Relaxed point defects in Ni2Pt3 (P-1)

Each is one defect in a periodic cell, named by the atoms that it adds and removes. Nearby atoms may have rearranged, and its site needn't be the most stable one. Unless it was free, the lattice is the bulk crystal's, which may come from another functional.

One interstitial Ga atom (GaNi28Pt42, net moment 38.6 μB), relaxed in r2SCAN with the lattice free:
71
Lattice="-7.1179 1.9987 6.4392 -3.238 9.2792 -0.0339 -7.6522 -6.5792 -6.3872" pbc="T T T"
Pt -8.232 -3.626 -5.338
Ni -9.732 -0.216 -4.756
Ni -6.02 -4.423 -4.682
Pt -11.213 3.261 -4.074
Pt -7.253 -1.426 -4.009
Ni -9.742 -2.619 -3.484
Ga -4.966 -2.561 -3.476
Ni -9.228 1.77 -3.39
Ni -6.609 0.903 -2.868
Ni -7.394 -3.756 -2.776
Ni -12.003 -3.732 -2.841
Ni -11.364 0.853 -2.8
Pt -8.242 4.26 -2.371
Pt -9.009 -0.423 -2.275
Pt -4.358 -0.351 -2.317
Pt -13.714 -0.336 -2.297
Pt -12.95 4.27 -2.346
Ni -11.272 -1.557 -1.559
Ni -15.21 3.074 -1.619
Ni -10.551 3.081 -1.593
Ni -6.63 -1.535 -1.523
Ni -5.839 3.062 -1.328
Pt -13.581 -2.684 -0.962
Pt -8.908 -2.735 -0.966
Pt -8.189 1.898 -1.015
Pt -3.492 1.912 -1.01
Pt -12.867 1.957 -1.001
Pt -7.46 6.561 -1.027
Pt -14.488 5.34 -0.477
Pt -1.173 0.698 -0.352
Pt -9.816 5.327 -0.373
Pt -15.267 0.722 -0.336
Pt -10.547 0.697 -0.334
Pt -5.873 0.69 -0.326
Pt -5.148 5.37 -0.334
Pt -12.876 -0.403 0.348
Pt -8.19 -0.489 0.434
Pt -3.469 -0.471 0.39
Pt -16.821 4.146 0.36
Pt -12.135 4.183 0.44
Pt -7.442 4.172 0.388
Pt -2.822 4.18 0.381
Pt -9.756 2.939 1.029
Pt -9.039 7.597 1.036
Pt -14.46 2.889 1.079
Pt -5.143 2.938 1.111
Pt -4.415 7.585 1.059
Pt -10.576 -1.771 1.179
Ni -12.123 1.812 1.611
Ni -6.719 6.443 1.641
Ni -11.22 6.497 1.562
Ni -7.442 1.787 1.656
Ni -2.804 1.781 1.655
Ni -15.093 5.126 1.853
Pt -9.717 0.616 2.369
Pt -5.033 0.58 2.369
Pt -8.96 5.231 2.353
Pt -4.339 5.214 2.368
Pt -13.028 5.377 2.748
Ni -11.158 3.864 2.91
Ni -6.731 3.985 2.918
Ni -6.014 8.61 2.881
Ni -10.655 8.662 2.879
Ni -8.3 7.488 3.536
Ni -8.984 2.846 3.583
Ni -12.884 7.677 3.64
Pt -6.74 1.624 4.121
Pt -10.696 6.27 4.101
Ni -8.311 5.045 4.824
Ni -9.004 0.484 4.854
Pt -9.893 8.529 5.364
